Relaxed point defects in CuNbOTe3Rb2 (P21/c)

Each is one defect in a periodic cell, named by the atoms that it adds and removes. Nearby atoms may have rearranged, and its site needn't be the most stable one. Unless it was free, the lattice is the bulk crystal's, which may come from another functional.

Sb in place of one Te atom (Cu8Nb8O8Rb16SbTe23, charge -1), loosely relaxed in r2SCAN:
64
Lattice="5.4143 0 8.3387 10.2187 0 -8.3772 0 16.544 0" pbc="T T T"
O 9.077 15.958 -6.438
Sb 9.663 4.115 -6.295
Te 9.569 12.361 -6.286
O 10.193 7.726 -6.13
Nb 11.196 6.23 -5.846
Rb 7.672 1.438 -4.664
Rb 7.641 6.852 -4.629
Cu 7.509 12.424 -4.615
Cu 10.525 4.121 -3.826
Rb 10.43 9.581 -3.825
Rb 10.381 15.192 -3.773
Te 4.201 1.987 -3.408
Te 11.957 1.974 -3.411
Te 11.974 6.248 -3.266
Te 4.146 6.256 -3.309
Nb 6.828 10.299 -2.56
O 7.854 8.848 -2.258
Te 8.471 4.188 -2.106
Te 8.378 12.442 -2.105
O 8.962 0.572 -1.959
Nb 2.192 2.029 -1.66
Nb 9.994 2.027 -1.658
Te 4.891 14.538 -0.911
Te 12.714 14.55 -0.937
Te 4.846 10.261 -0.815
Te 12.662 10.264 -0.83
Cu 14.121 12.396 -0.457
Rb 6.403 1.407 -0.434
Rb 14.219 1.456 -0.412
Rb 6.41 6.874 -0.443
Rb 14.258 6.861 -0.444
Cu 6.307 12.391 -0.439
Cu 9.322 4.144 0.399
Cu 1.477 4.164 0.441
Rb 1.367 9.583 0.433
Rb 9.194 9.611 0.389
Rb 1.385 15.194 0.379
Rb 9.216 15.185 0.365
Te 3.01 6.279 0.752
Te 10.773 6.281 0.767
Te 2.909 2.013 0.886
Te 10.733 1.995 0.886
Nb 5.632 14.519 1.624
Nb 13.452 14.516 1.603
O 6.662 15.97 1.923
Te 7.257 4.091 2.065
Te 7.176 12.368 2.071
O 7.774 7.701 2.218
Nb 8.793 6.237 2.508
Te 11.496 10.281 3.247
Te 3.696 10.297 3.267
Te 3.652 14.571 3.369
Te 11.478 14.574 3.359
Rb 5.2 1.406 3.744
Rb 5.155 6.861 3.745
Cu 5.11 12.436 3.743
Cu 8.127 4.112 4.571
Rb 8.005 9.615 4.555
Rb 7.994 15.197 4.582
Nb 4.427 10.305 5.799
O 5.461 8.858 6.086
Te 6.074 4.179 6.236
Te 5.975 12.45 6.255
O 6.577 0.573 6.378

Sb in place of one Te atom (Cu8Nb8O8Rb16SbTe23, charge +1), loosely relaxed in r2SCAN:
64
Lattice="5.4143 0 8.3387 10.2187 0 -8.3772 0 16.544 0" pbc="T T T"
O 9.044 15.926 -6.418
Sb 10.244 3.58 -6.344
Te 9.51 12.332 -6.227
O 9.945 7.243 -6.016
Nb 11.319 6.108 -5.842
Te 6.039 14.581 -4.927
Rb 7.661 1.309 -4.591
Rb 7.546 6.918 -4.574
Cu 7.451 12.426 -4.556
Cu 10.757 4.008 -3.85
Rb 10.405 9.526 -3.688
Rb 10.379 15.057 -3.73
Te 12.059 1.819 -3.354
Te 12.185 6.169 -3.345
Te 4.175 6.266 -3.349
Te 4.195 2.003 -3.227
Nb 6.798 10.303 -2.516
O 7.834 8.847 -2.254
Te 8.648 4.173 -2.225
Te 8.336 12.446 -2.06
O 8.992 0.554 -1.902
Nb 10.072 1.972 -1.633
Nb 2.111 2.115 -1.646
Te 12.639 14.484 -0.888
Te 4.838 14.558 -0.883
Te 12.67 10.219 -0.767
Te 4.864 10.235 -0.72
Rb 14.194 1.252 -0.466
Rb 6.478 6.846 -0.495
Rb 14.374 6.959 -0.477
Rb 6.53 1.332 -0.39
Cu 6.268 12.408 -0.394
Cu 14.083 12.373 -0.405
Cu 1.546 4.471 0.149
Cu 9.407 4.158 0.335
Rb 9.173 9.686 0.44
Rb 1.377 9.913 0.373
Rb 9.23 15.113 0.438
Rb 1.371 15.121 0.458
Te 2.84 6.638 0.588
Te 10.829 6.308 0.706
Te 10.791 2.013 0.913
Te 2.55 2.227 1.074
Nb 13.407 14.485 1.644
Nb 5.61 14.555 1.649
O 6.665 15.996 1.925
Te 7.327 4.074 2.01
Te 7.102 12.383 2.117
O 7.797 7.674 2.161
Nb 8.849 6.241 2.455
Te 11.436 10.302 3.305
Te 3.534 10.437 3.298
Te 3.636 14.679 3.396
Rb 5.228 7.107 3.566
Rb 5.274 1.423 3.686
Cu 5.035 12.515 3.774
Cu 8.202 4.118 4.512
Rb 8.021 9.675 4.633
Rb 7.991 15.178 4.602
Nb 4.374 10.364 5.792
O 5.438 8.922 5.996
Te 6.107 4.265 6.071
Te 5.895 12.537 6.258
O 6.483 0.688 6.376

Sb in place of one Te atom (Cu8Nb8O8Rb16SbTe23, atomic moments summing to 0.5 μB), loosely relaxed in r2SCAN:
64
Lattice="5.4143 0 8.3387 10.2187 0 -8.3772 0 16.544 0" pbc="T T T"
O 9.054 15.95 -6.446
Sb 9.82 3.925 -6.255
Te 9.563 12.359 -6.288
O 10.123 7.589 -6.149
Nb 11.259 6.221 -5.83
Rb 7.633 1.356 -4.615
Rb 7.653 6.885 -4.574
Cu 7.507 12.419 -4.614
Cu 10.515 4.184 -3.777
Rb 10.416 9.643 -3.82
Rb 10.38 15.165 -3.781
Te 11.92 2.003 -3.452
Te 4.188 1.997 -3.376
Te 4.149 6.257 -3.285
Te 11.971 6.311 -3.279
Nb 6.82 10.306 -2.554
O 7.846 8.852 -2.256
Te 8.476 4.2 -2.096
Te 8.366 12.448 -2.105
O 8.937 0.591 -1.937
Nb 2.171 2.033 -1.671
Nb 9.982 2.033 -1.652
Te 4.877 14.549 -0.915
Te 12.695 14.53 -0.943
Te 4.836 10.277 -0.81
Te 12.663 10.264 -0.836
Rb 14.218 1.37 -0.47
Rb 14.291 6.897 -0.461
Cu 14.126 12.392 -0.457
Rb 6.384 1.396 -0.393
Rb 6.436 6.92 -0.424
Cu 6.303 12.403 -0.437
Cu 1.508 4.218 0.397
Cu 9.335 4.151 0.402
Rb 1.358 9.632 0.416
Rb 9.213 9.63 0.387
Rb 1.386 15.15 0.378
Rb 9.214 15.165 0.373
Te 2.993 6.344 0.753
Te 10.832 6.255 0.791
Te 2.836 2.017 0.894
Te 10.759 2.003 0.873
Nb 5.62 14.517 1.621
Nb 13.434 14.504 1.595
O 6.641 15.976 1.919
Te 7.28 4.091 2.068
Te 7.162 12.365 2.067
O 7.809 7.693 2.214
Nb 8.83 6.236 2.519
Te 11.506 10.273 3.249
Te 3.68 10.295 3.257
Te 11.46 14.551 3.345
Te 3.639 14.561 3.363
Rb 5.202 1.387 3.716
Rb 5.208 6.91 3.736
Cu 5.108 12.43 3.74
Cu 8.129 4.125 4.571
Rb 8.022 9.649 4.553
Rb 7.997 15.177 4.568
Nb 4.419 10.308 5.789
O 5.451 8.857 6.08
Te 6.074 4.199 6.235
Te 5.964 12.449 6.245
O 6.553 0.59 6.343
